Relaxed structures from a DFT study of CH3C(NH)NH2 adsorbed on Al/Co-terminated CoAl(110)

They can include metastable forms and reference structures, such as a clean host or a free molecule. Learned potentials proposed many of the starting structures, and made any amorphous part.

A slab (Al32C2Co32H6N2), relaxed in rev-vdW-DF2 with the first 32 atoms held:
74
Lattice="9.8332 0 0 -3.2777 9.2708 0 0 0 25" pbc="T T F"
Al 0 0 6
Co 2.458 0 6
Al 4.917 0 6
Co 7.375 0 6
Co -0.819 2.318 6
Al 1.639 2.318 6
Co 4.097 2.318 6
Al 6.555 2.318 6
Al -1.639 4.635 6
Co 0.819 4.635 6
Al 3.278 4.635 6
Co 5.736 4.635 6
Co -2.458 6.953 6
Al 0 6.953 6
Co 2.458 6.953 6
Al 4.917 6.953 6
Co 0.819 1.159 8.007
Al 3.278 1.159 8.007
Co 5.736 1.159 8.007
Al 8.194 1.159 8.007
Al 0 3.477 8.007
Co 2.458 3.477 8.007
Al 4.917 3.477 8.007
Co 7.375 3.477 8.007
Co -0.819 5.794 8.007
Al 1.639 5.794 8.007
Co 4.097 5.794 8.007
Al 6.555 5.794 8.007
Al -1.639 8.112 8.007
Co 0.819 8.112 8.007
Al 3.278 8.112 8.007
Co 5.736 8.112 8.007
Co -0.808 2.322 9.978
Al 1.64 2.311 10.006
Co 4.09 2.314 9.979
Al 6.558 2.321 9.987
Al -1.625 4.633 10.014
Co 0.826 4.63 9.992
Al 3.273 4.626 10.032
Co 5.726 4.642 9.989
Co 2.483 6.948 10.025
Al 0.006 6.951 10
Co 7.357 6.975 10.018
Co 4.106 9.247 10.036
Co -0.825 9.268 9.995
Al 1.631 9.269 10.021
Al 4.909 6.951 10.055
Al 6.555 9.269 10.052
Co 5.752 1.202 11.904
Co 2.436 3.428 11.942
Co 7.362 3.458 11.932
Co -0.773 5.814 11.933
Co 0.798 8.076 11.934
Co 0.851 1.188 11.954
Al 8.223 1.202 12.012
Al 6.661 5.74 12.019
Co 4.124 5.76 12.03
Al 3.306 1.131 12.139
Al 4.911 3.45 12.066
Al -0.013 3.492 12.147
Al 1.656 5.776 12.107
Co 5.717 7.989 12.138
Al -1.629 8.126 12.125
Al 3.184 8.175 12.202
N 4.506 8.312 13.679
N 4.543 5.998 13.997
C 5.335 7.242 13.998
H 4.673 9.155 14.241
H 5.092 5.216 14.371
H 3.709 6.103 14.592
H 7.048 6.578 15.139
H 6.836 8.339 15.084
C 6.298 7.383 15.152
H 5.756 7.335 16.115

A slab (Al32C2Co32H6N2), relaxed in rev-vdW-DF2 with the first 32 atoms held:
74
Lattice="9.8332 0 0 -3.2777 9.2708 0 0 0 25" pbc="T T F"
Al 0 0 6
Co 2.458 0 6
Al 4.917 0 6
Co 7.375 0 6
Co -0.819 2.318 6
Al 1.639 2.318 6
Co 4.097 2.318 6
Al 6.555 2.318 6
Al -1.639 4.635 6
Co 0.819 4.635 6
Al 3.278 4.635 6
Co 5.736 4.635 6
Co -2.458 6.953 6
Al 0 6.953 6
Co 2.458 6.953 6
Al 4.917 6.953 6
Co 0.819 1.159 8.007
Al 3.278 1.159 8.007
Co 5.736 1.159 8.007
Al 8.194 1.159 8.007
Al 0 3.477 8.007
Co 2.458 3.477 8.007
Al 4.917 3.477 8.007
Co 7.375 3.477 8.007
Co -0.819 5.794 8.007
Al 1.639 5.794 8.007
Co 4.097 5.794 8.007
Al 6.555 5.794 8.007
Al -1.639 8.112 8.007
Co 0.819 8.112 8.007
Al 3.278 8.112 8.007
Co 5.736 8.112 8.007
Al 0.002 0.006 10.021
Co 7.374 0.012 10.019
Al 1.643 2.321 9.999
Co 4.124 2.317 10.027
Al 6.558 2.313 10.039
Co 8.999 2.325 10.027
Al -1.638 4.639 10.022
Co 0.818 4.638 9.999
Al 3.275 4.635 10.02
Co 5.73 4.62 10.02
Co 2.453 6.949 9.991
Co -2.449 6.957 9.986
Al 0 6.951 10.008
Al 4.917 6.954 9.989
Al 1.629 9.25 10
Co -0.817 9.27 9.993
Co 0.854 1.181 11.926
Co 2.447 3.453 11.933
Co -0.802 5.819 11.938
Co 4.12 5.826 11.919
Co 0.806 8.091 11.935
Co 5.729 8.084 11.913
Co 5.76 1.109 11.991
Co 7.383 3.426 11.98
Al 3.299 1.156 12.107
Al -0.002 3.484 12.126
Al 1.661 5.779 12.13
Al 6.574 5.811 12.074
Al -1.651 8.131 12.128
Al 3.273 8.095 12.093
Al 4.854 3.546 12.24
Al 8.274 1.109 12.301
N 6.211 3.132 13.575
C 6.154 1.708 13.871
N 7.557 1.244 14.214
H 6.39 3.734 14.397
H 7.53 0.308 14.637
H 4.211 1.784 14.835
H 8.012 1.881 14.889
C 5.22 1.392 15.03
H 5.135 0.307 15.193
H 5.593 1.863 15.964

A slab (Al32C2Co32H6N2), relaxed in rev-vdW-DF2 with the first 32 atoms held:
74
Lattice="9.8332 0 0 -3.2777 9.2708 0 0 0 25" pbc="T T F"
Al 0 0 6
Co 2.458 0 6
Al 4.917 0 6
Co 7.375 0 6
Co -0.819 2.318 6
Al 1.639 2.318 6
Co 4.097 2.318 6
Al 6.555 2.318 6
Al -1.639 4.635 6
Co 0.819 4.635 6
Al 3.278 4.635 6
Co 5.736 4.635 6
Co -2.458 6.953 6
Al 0 6.953 6
Co 2.458 6.953 6
Al 4.917 6.953 6
Co 0.819 1.159 8.007
Al 3.278 1.159 8.007
Co 5.736 1.159 8.007
Al 8.194 1.159 8.007
Al 0 3.477 8.007
Co 2.458 3.477 8.007
Al 4.917 3.477 8.007
Co 7.375 3.477 8.007
Co -0.819 5.794 8.007
Al 1.639 5.794 8.007
Co 4.097 5.794 8.007
Al 6.555 5.794 8.007
Al -1.639 8.112 8.007
Co 0.819 8.112 8.007
Al 3.278 8.112 8.007
Co 5.736 8.112 8.007
Co 7.377 0.019 10.038
Al 1.641 2.324 9.984
Co 4.116 2.305 10.004
Al 6.562 2.314 10.028
Co 9.002 2.318 10.022
Co 0.809 4.638 9.998
Co 5.743 4.631 9.993
Al 8.192 4.628 10.044
Al 3.257 4.65 10.013
Co -2.452 6.94 9.991
Al 4.911 6.947 9.983
Al -0.002 6.954 10.01
Co 2.449 6.962 9.993
Al -3.264 9.262 10.02
Co -0.807 9.269 9.99
Al 4.922 0.006 10.057
Co 0.887 1.198 11.906
Co 2.409 3.445 11.928
Co 4.117 5.843 11.934
Co 5.719 8.03 11.9
Co 7.333 3.39 12.045
Al 4.789 3.56 11.991
Co -0.804 5.826 11.95
Co 0.785 8.082 11.958
Al 3.285 1.148 12.116
Co 5.746 1.243 12.135
Al -0.026 3.488 12.126
Al 1.66 5.777 12.14
Al 6.57 5.762 12.127
Al -1.673 8.129 12.13
Al 3.247 8.118 12.078
Al 8.348 1.082 12.182
N 6.272 2.655 13.518
C 6.394 1.33 14.01
H 5.611 3.195 14.105
N 7.819 0.993 14.163
H 7.949 0.017 14.462
H 8.298 1.617 14.832
H 4.499 1.285 15.047
C 5.534 0.943 15.19
H 2.228 9.121 15.306
H 5.933 1.381 16.125

A slab (Al32C2Co32H6N2), relaxed in rev-vdW-DF2 with the first 32 atoms held:
74
Lattice="9.8332 0 0 -3.2777 9.2708 0 0 0 25" pbc="T T F"
Al 0 0 6
Co 2.458 0 6
Al 4.917 0 6
Co 7.375 0 6
Co -0.819 2.318 6
Al 1.639 2.318 6
Co 4.097 2.318 6
Al 6.555 2.318 6
Al -1.639 4.635 6
Co 0.819 4.635 6
Al 3.278 4.635 6
Co 5.736 4.635 6
Co -2.458 6.953 6
Al 0 6.953 6
Co 2.458 6.953 6
Al 4.917 6.953 6
Co 0.819 1.159 8.007
Al 3.278 1.159 8.007
Co 5.736 1.159 8.007
Al 8.194 1.159 8.007
Al 0 3.477 8.007
Co 2.458 3.477 8.007
Al 4.917 3.477 8.007
Co 7.375 3.477 8.007
Co -0.819 5.794 8.007
Al 1.639 5.794 8.007
Co 4.097 5.794 8.007
Al 6.555 5.794 8.007
Al -1.639 8.112 8.007
Co 0.819 8.112 8.007
Al 3.278 8.112 8.007
Co 5.736 8.112 8.007
Al 0.001 0 10.01
Co 2.454 0 9.989
Al 4.917 0 10.008
Co 7.377 0 9.992
Co -0.818 2.313 9.989
Co 4.079 2.326 9.997
Al 6.561 2.314 10.018
Al -1.639 4.635 10.008
Co 0.834 4.621 9.997
Co 5.721 4.651 9.999
Co 2.479 6.944 9.999
Co -2.459 6.955 9.991
Al -0.005 6.957 10.018
Al 1.639 2.317 10.056
Al 3.276 4.632 10.056
Al 4.919 6.956 10.054
Co 5.722 1.143 11.941
Co 7.387 3.494 11.936
Co -0.829 5.774 11.942
Co 0.832 8.129 11.936
Co 0.792 1.119 11.956
Al 4.977 3.437 12.034
Al 1.583 5.838 12.035
Co 5.766 8.153 11.952
Al 3.266 1.137 12.078
Al 8.173 1.172 12.15
Al -0.016 3.458 12.078
Co 2.478 3.503 12.095
Co 4.073 5.76 12.095
Al 6.569 5.809 12.093
Al -1.619 8.095 12.15
Al 3.288 8.129 12.094
N 3.951 5.572 13.977
N 2.593 3.665 14.157
H 2.939 2.755 14.498
H 1.617 3.714 14.489
H 4.467 6.291 14.498
C 3.361 4.731 14.767
C 3.414 4.778 16.258
H 4.023 5.621 16.609
H 3.842 3.845 16.663
H 2.401 4.879 16.682

A slab (Al32C2Co32H6N2), relaxed in rev-vdW-DF2 with the first 32 atoms held:
74
Lattice="9.8332 0 0 -3.2777 9.2708 0 0 0 25" pbc="T T F"
Al 0 0 6
Co 2.458 0 6
Al 4.917 0 6
Co 7.375 0 6
Co -0.819 2.318 6
Al 1.639 2.318 6
Co 4.097 2.318 6
Al 6.555 2.318 6
Al -1.639 4.635 6
Co 0.819 4.635 6
Al 3.278 4.635 6
Co 5.736 4.635 6
Co -2.458 6.953 6
Al 0 6.953 6
Co 2.458 6.953 6
Al 4.917 6.953 6
Co 0.819 1.159 8.007
Al 3.278 1.159 8.007
Co 5.736 1.159 8.007
Al 8.194 1.159 8.007
Al 0 3.477 8.007
Co 2.458 3.477 8.007
Al 4.917 3.477 8.007
Co 7.375 3.477 8.007
Co -0.819 5.794 8.007
Al 1.639 5.794 8.007
Co 4.097 5.794 8.007
Al 6.555 5.794 8.007
Al -1.639 8.112 8.007
Co 0.819 8.112 8.007
Al 3.278 8.112 8.007
Co 5.736 8.112 8.007
Al 0.01 0.004 10.001
Co 7.377 0.006 9.999
Al 1.632 2.301 9.998
Co 4.094 2.319 9.982
Al 6.559 2.335 9.993
Co 9.012 2.314 9.992
Co 0.813 4.63 10.003
Al 8.182 4.628 9.993
Co 5.712 4.657 9.999
Co -2.457 6.955 9.992
Al 4.918 6.957 10.042
Co -0.799 9.254 10.003
Al 1.643 9.27 10.022
Al 3.275 4.644 10.051
Co 2.462 6.945 10.055
Al 0.009 6.958 10.052
Co 0.824 1.141 11.938
Co 5.751 1.237 11.893
Co 2.434 3.397 11.907
Co 7.368 3.484 11.93
Co -0.891 5.737 11.911
Co 5.792 8.164 11.93
Co 0.828 8.206 12.014
Al 3.272 1.17 12.125
Al 8.207 1.186 12.149
Al -0.025 3.429 12.139
Al 4.917 3.47 12.095
Al 1.543 5.691 12.116
Co 4.169 5.765 12.058
Al 6.557 5.802 12.12
Al -1.608 8.102 12.132
Al 3.357 8.165 12.082
N 2.103 7.844 13.512
C 2.125 6.439 13.921
N 3.566 5.999 13.981
H 2.027 8.502 14.299
H 3.613 5.066 14.408
H 4.142 6.632 14.56
H 0.329 6.482 15.097
C 1.384 6.193 15.215
H 1.409 5.13 15.497
H 1.818 6.785 16.048
